Relaxed surfaces of Bi2Cl3Br3 (P3)

Miller indices refer to the conventional cell with roughly a = 7.6 Å, c = 4.5 Å. A slab's termination, or an adsorbate's site, needn't be the most stable one. Unless it was free, the lattice is the bulk crystal's, which may come from another functional.

A (0001) slab (6 Bi, 9 Br and 9 Cl atoms), relaxed in r2SCAN+rVV10 with the first 8 atoms held:
24
Lattice="7.6202 0 0 -3.8101 6.5993 0 0 0 25.8077" pbc="T T F"
Cl 0.854 2.617 11.749
Cl -1.97 4.551 11.749
Cl 1.117 6.03 11.749
Bi 3.81 2.2 12.374
Bi 0 4.4 13.393
Br 2.453 0.55 14.058
Br 5.917 1.85 14.058
Br 3.06 4.2 14.058
Cl 1.073 2.676 6.71
Cl -2.029 4.332 6.71
Cl 0.956 6.19 6.71
Bi 3.81 2.2 7.811
Bi 0 4.4 8.289
Br 2.434 0.466 9.388
Br 5.999 1.875 9.388
Br 2.997 4.258 9.388
Cl 0.926 2.561 16.444
Cl -2.055 4.517 16.444
Cl 1.129 6.121 16.444
Bi 3.81 2.2 17.409
Bi 0 4.4 17.982
Br 2.569 0.427 19.075
Br 5.966 2.011 19.075
Br 2.895 4.161 19.075

A (0001) slab (10 Bi, 15 Br and 15 Cl atoms), relaxed in r2SCAN+rVV10 with the first 16 atoms held:
40
Lattice="7.6202 0 0 -3.8101 6.5993 0 0 0 34.8461" pbc="T T F"
Bi 0 4.4 13.393
Br 2.453 0.55 14.058
Br 5.917 1.85 14.058
Br 3.06 4.2 14.058
Cl 0.854 2.617 16.268
Cl -1.97 4.551 16.268
Cl 1.117 6.03 16.268
Bi 3.81 2.2 16.893
Bi 0 4.4 17.912
Br 2.453 0.55 18.578
Br 5.917 1.85 18.578
Br 3.06 4.2 18.578
Cl 0.854 2.617 20.788
Cl -1.97 4.551 20.788
Cl 1.117 6.03 20.788
Bi 3.81 2.2 21.413
Cl 1.073 2.678 6.664
Cl -2.027 4.331 6.664
Cl 0.954 6.189 6.664
Bi 3.81 2.2 7.767
Bi 0 4.4 8.244
Br 2.421 0.466 9.332
Br 6.006 1.863 9.332
Br 3.004 4.27 9.332
Cl 0.904 2.634 11.708
Cl -1.981 4.499 11.708
Cl 1.077 6.065 11.708
Bi 3.81 2.2 12.354
Bi 0 4.4 22.449
Br 2.478 0.527 23.149
Br 5.925 1.883 23.149
Br 3.027 4.19 23.149
Cl 0.92 2.557 25.527
Cl -2.056 4.524 25.527
Cl 1.136 6.118 25.527
Bi 3.81 2.2 26.491
Bi 0 4.4 27.062
Br 2.568 0.429 28.155
Br 5.965 2.01 28.155
Br 2.897 4.161 28.155
